Relaxed surfaces of PdCu3Ga2 (P-3m1)

Miller indices refer to the conventional cell with roughly a = 4.2 Å, c = 5.2 Å. A slab's termination, or an adsorbate's site, needn't be the most stable one. Unless it was free, the lattice is the bulk crystal's, which may come from another functional.

A (01-12) slab (12 Cu, 8 Ga and 4 Pd atoms), relaxed in RPBE:
24
Lattice="4.2404 0 0 0 9.1064 0 0 0 21.2196" pbc="T T F"
Ga 2.12 1.618 7.122
Ga 2.12 7.462 7.217
Cu 0 6.158 7.348
Pd 0 0.053 7.367
Cu 0 2.925 7.468
Cu 2.12 4.619 7.475
Ga 0 4.594 9.288
Cu 2.12 9.029 9.318
Cu 2.12 6.048 9.609
Cu 0 7.608 9.568
Ga 0 1.278 9.677
Pd 2.12 2.992 9.65
Ga 2.12 7.607 11.542
Cu 0 2.837 11.61
Pd 0 5.893 11.569
Cu 2.12 1.277 11.652
Ga 2.12 4.291 11.931
Cu 0 8.962 11.901
Cu 0 4.266 13.745
Cu 2.12 5.96 13.752
Cu 2.12 2.728 13.871
Pd 2.12 8.832 13.852
Ga 0 1.423 14.002
Ga 0 7.267 14.097

A (01-12) slab with H added as an adsorbate (24 Cu, 16 Ga, 1 H and 8 Pd atoms), relaxed in RPBE with the first 24 atoms held:
49
Lattice="8.4807 0 0 0 9.1064 0 0 0 21.2196" pbc="T T F"
Ga 2.12 1.618 5.872
Ga 6.361 1.618 5.872
Ga 2.12 7.462 5.967
Ga 6.361 7.462 5.967
Pd 0 0.053 6.117
Pd 4.24 0.053 6.117
Cu 0 6.158 6.098
Cu 4.24 6.158 6.098
Cu 0 2.925 6.218
Cu 4.24 2.925 6.218
Cu 2.12 4.619 6.225
Cu 6.361 4.619 6.225
Ga 0 4.594 8.038
Ga 4.24 4.594 8.038
Cu 2.12 9.029 8.068
Cu 6.361 9.029 8.068
Cu 0 7.608 8.318
Cu 4.24 7.608 8.318
Ga 0 1.278 8.427
Ga 4.24 1.278 8.427
Pd 2.12 2.992 8.4
Pd 6.361 2.992 8.4
Cu 2.12 6.048 8.359
Cu 6.361 6.048 8.359
Cu 4.256 2.938 10.275
Cu 8.467 2.912 10.33
Pd 0.006 5.918 10.347
Ga 2.109 7.611 10.288
Ga 6.339 7.623 10.279
Cu 6.344 1.29 10.394
Pd 4.211 5.912 10.381
Cu 2.115 1.418 10.569
Ga 2.112 4.336 10.588
Cu 0.002 8.972 10.589
Cu 4.2 8.975 10.621
Ga 6.381 4.316 10.714
Cu 4.348 4.247 12.49
Cu 6.349 6.037 12.481
Ga 0.05 1.428 12.65
Ga 4.161 1.513 12.633
Cu 6.382 2.659 12.617
Cu 8.408 4.313 12.563
Cu 2.083 5.88 12.608
Pd 2.108 8.782 12.594
Pd 6.3 8.866 12.576
Cu 2.092 2.965 12.786
Ga 4.213 7.274 12.847
Ga 8.445 7.334 12.819
H 1.428 4.463 13.467

A (01-12) slab with H added as an adsorbate (24 Cu, 16 Ga, 1 H and 8 Pd atoms), relaxed in RPBE with the first 24 atoms held:
49
Lattice="8.4807 0 0 0 9.1064 0 0 0 21.2196" pbc="T T F"
Ga 2.12 1.618 5.872
Ga 6.361 1.618 5.872
Ga 2.12 7.462 5.967
Ga 6.361 7.462 5.967
Pd 0 0.053 6.117
Pd 4.24 0.053 6.117
Cu 0 6.158 6.098
Cu 4.24 6.158 6.098
Cu 0 2.925 6.218
Cu 4.24 2.925 6.218
Cu 2.12 4.619 6.225
Cu 6.361 4.619 6.225
Ga 0 4.594 8.038
Ga 4.24 4.594 8.038
Cu 2.12 9.029 8.068
Cu 6.361 9.029 8.068
Cu 0 7.608 8.318
Cu 4.24 7.608 8.318
Ga 0 1.278 8.427
Ga 4.24 1.278 8.427
Pd 2.12 2.992 8.4
Pd 6.361 2.992 8.4
Cu 2.12 6.048 8.359
Cu 6.361 6.048 8.359
Cu 0.002 2.907 10.327
Cu 4.238 2.907 10.327
Ga 2.12 7.619 10.289
Ga 6.361 7.609 10.283
Cu 6.361 1.313 10.42
Pd 0.015 5.912 10.369
Pd 4.226 5.912 10.369
Cu 2.12 1.355 10.493
Ga 2.12 4.346 10.565
Cu 0.003 8.967 10.602
Cu 4.237 8.967 10.602
Ga 6.361 4.312 10.696
Cu 4.276 4.272 12.527
Cu 8.446 4.272 12.527
Cu 2.12 5.936 12.546
Cu 6.361 5.988 12.516
Pd 2.12 8.811 12.595
Pd 6.361 8.851 12.576
Ga 0.016 1.446 12.66
Ga 4.224 1.446 12.66
Cu 6.361 2.727 12.656
Cu 2.12 2.836 12.685
Ga 4.251 7.304 12.831
Ga 8.471 7.304 12.831
H 2.12 4.421 13.365

A (01-12) slab with H added as an adsorbate (24 Cu, 16 Ga, 1 H and 8 Pd atoms), relaxed in RPBE with the first 24 atoms held:
49
Lattice="8.4807 0 0 0 9.1064 0 0 0 21.2196" pbc="T T F"
Ga 2.12 1.618 5.872
Ga 6.361 1.618 5.872
Ga 2.12 7.462 5.967
Ga 6.361 7.462 5.967
Pd 0 0.053 6.117
Pd 4.24 0.053 6.117
Cu 0 6.158 6.098
Cu 4.24 6.158 6.098
Cu 0 2.925 6.218
Cu 4.24 2.925 6.218
Cu 2.12 4.619 6.225
Cu 6.361 4.619 6.225
Ga 0 4.594 8.038
Ga 4.24 4.594 8.038
Cu 2.12 9.029 8.068
Cu 6.361 9.029 8.068
Cu 0 7.608 8.318
Cu 4.24 7.608 8.318
Ga 0 1.278 8.427
Ga 4.24 1.278 8.427
Pd 2.12 2.992 8.4
Pd 6.361 2.992 8.4
Cu 2.12 6.048 8.359
Cu 6.361 6.048 8.359
Cu 4.24 3.006 10.164
Pd 0 5.862 10.287
Ga 2.084 7.62 10.273
Ga 6.397 7.62 10.273
Cu 2.196 1.325 10.448
Cu 6.285 1.325 10.448
Cu 0 2.736 10.438
Pd 4.24 5.879 10.37
Cu 4.24 8.886 10.626
Cu 0 9.079 10.68
Ga 2.089 4.208 10.763
Ga 6.391 4.208 10.763
Cu 2.15 6.004 12.44
Cu 6.33 6.004 12.44
Ga 4.24 1.561 12.541
Cu 4.24 4.142 12.454
Cu 0 4.438 12.511
Pd 2.191 8.834 12.602
Pd 6.29 8.834 12.602
Cu 1.863 2.596 12.746
Cu 6.618 2.596 12.746
Ga 0 7.186 12.82
Ga 4.24 7.272 12.846
Ga 0 0.906 13.232
H 0 3.036 13.376

A (01-12) slab with CO added as an adsorbate (1 C, 24 Cu, 16 Ga, 1 O and 8 Pd atoms), relaxed in RPBE with the first 24 atoms held:
50
Lattice="8.4807 0 0 0 9.1064 0 0 0 21.2196" pbc="T T F"
Ga 2.12 1.618 5.872
Ga 6.361 1.618 5.872
Ga 2.12 7.462 5.967
Ga 6.361 7.462 5.967
Pd 0 0.053 6.117
Pd 4.24 0.053 6.117
Cu 0 6.158 6.098
Cu 4.24 6.158 6.098
Cu 0 2.925 6.218
Cu 4.24 2.925 6.218
Cu 2.12 4.619 6.225
Cu 6.361 4.619 6.225
Ga 0 4.594 8.038
Ga 4.24 4.594 8.038
Cu 2.12 9.029 8.068
Cu 6.361 9.029 8.068
Cu 0 7.608 8.318
Cu 4.24 7.608 8.318
Ga 0 1.278 8.427
Ga 4.24 1.278 8.427
Pd 2.12 2.992 8.4
Pd 6.361 2.992 8.4
Cu 2.12 6.048 8.359
Cu 6.361 6.048 8.359
Cu 4.221 2.953 10.25
Cu 0.019 2.945 10.255
Pd 4.243 5.889 10.3
Pd 8.477 5.887 10.299
Ga 2.117 7.647 10.324
Ga 6.361 7.593 10.277
Cu 2.123 1.249 10.432
Cu 6.357 1.377 10.489
Ga 2.119 4.32 10.681
Ga 6.36 4.315 10.679
Cu 4.246 8.941 10.68
Cu 8.472 8.95 10.681
Cu 2.116 6.03 12.448
Cu 0.074 4.304 12.51
Cu 4.156 4.303 12.51
Ga 4.368 1.565 12.567
Ga 8.342 1.565 12.577
Cu 2.114 2.703 12.583
Pd 6.357 8.796 12.557
Cu 6.357 5.771 12.71
Ga 4.299 7.192 12.778
Ga 8.414 7.193 12.777
Pd 2.117 8.911 12.824
Cu 6.355 3.053 12.87
C 2.118 0.009 14.756
O 2.118 0.089 15.907

A (01-12) slab with CO added as an adsorbate (1 C, 24 Cu, 16 Ga, 1 O and 8 Pd atoms), relaxed in RPBE with the first 24 atoms held:
50
Lattice="8.4807 0 0 0 9.1064 0 0 0 21.2196" pbc="T T F"
Ga 2.12 1.618 5.872
Ga 6.361 1.618 5.872
Ga 2.12 7.462 5.967
Ga 6.361 7.462 5.967
Pd 0 0.053 6.117
Pd 4.24 0.053 6.117
Cu 0 6.158 6.098
Cu 4.24 6.158 6.098
Cu 0 2.925 6.218
Cu 4.24 2.925 6.218
Cu 2.12 4.619 6.225
Cu 6.361 4.619 6.225
Ga 0 4.594 8.038
Ga 4.24 4.594 8.038
Cu 2.12 9.029 8.068
Cu 6.361 9.029 8.068
Cu 0 7.608 8.318
Cu 4.24 7.608 8.318
Ga 0 1.278 8.427
Ga 4.24 1.278 8.427
Pd 2.12 2.992 8.4
Pd 6.361 2.992 8.4
Cu 2.12 6.048 8.359
Cu 6.361 6.048 8.359
Cu 4.245 2.956 10.234
Pd 4.25 5.902 10.344
Ga 2.114 7.616 10.256
Ga 6.387 7.617 10.255
Cu 2.195 1.25 10.363
Cu 6.304 1.253 10.362
Pd 0.007 5.883 10.384
Cu 0.009 2.729 10.565
Cu 4.252 8.869 10.647
Cu 0.011 9.016 10.568
Ga 2.096 4.291 10.679
Ga 6.4 4.285 10.684
Cu 4.255 4.197 12.443
Cu 2.157 6.042 12.416
Cu 6.355 6.043 12.413
Cu 2.079 2.634 12.544
Ga 4.256 1.477 12.604
Cu 6.435 2.63 12.551
Cu 0.012 4.334 12.634
Pd 2.182 8.839 12.592
Pd 6.331 8.842 12.589
Ga 0.015 7.362 12.736
Ga 0.018 1.244 12.843
Ga 4.257 7.27 12.9
C 0.025 4.465 14.491
O 0.027 4.483 15.644

A (01-12) slab (24 Cu, 16 Ga and 8 Pd atoms), relaxed in RPBE with the first 24 atoms held:
48
Lattice="8.4807 0 0 0 9.1064 0 0 0 21.2196" pbc="T T F"
Ga 2.12 1.618 5.872
Ga 6.361 1.618 5.872
Ga 2.12 7.462 5.967
Ga 6.361 7.462 5.967
Pd 0 0.053 6.117
Pd 4.24 0.053 6.117
Cu 0 6.158 6.098
Cu 4.24 6.158 6.098
Cu 0 2.925 6.218
Cu 4.24 2.925 6.218
Cu 2.12 4.619 6.225
Cu 6.361 4.619 6.225
Ga 0 4.594 8.038
Ga 4.24 4.594 8.038
Cu 2.12 9.029 8.068
Cu 6.361 9.029 8.068
Cu 0 7.608 8.318
Cu 4.24 7.608 8.318
Ga 0 1.278 8.427
Ga 4.24 1.278 8.427
Pd 2.12 2.992 8.4
Pd 6.361 2.992 8.4
Cu 2.12 6.048 8.359
Cu 6.361 6.048 8.359
Cu 4.232 2.892 10.312
Cu 8.473 2.888 10.315
Pd 4.23 5.905 10.327
Pd 8.471 5.905 10.326
Ga 2.105 7.606 10.29
Ga 6.347 7.608 10.29
Cu 2.109 1.304 10.429
Cu 6.346 1.304 10.427
Cu 4.223 8.957 10.622
Cu 8.465 8.961 10.623
Ga 2.108 4.313 10.674
Ga 6.349 4.311 10.676
Cu 4.208 4.268 12.492
Cu 8.443 4.269 12.492
Cu 2.086 5.958 12.516
Cu 6.327 5.962 12.514
Cu 2.08 2.768 12.641
Cu 6.321 2.76 12.64
Pd 2.088 8.828 12.588
Pd 6.327 8.83 12.588
Ga 4.201 1.449 12.678
Ga 8.443 1.448 12.683
Ga 4.207 7.275 12.831
Ga 8.447 7.277 12.83
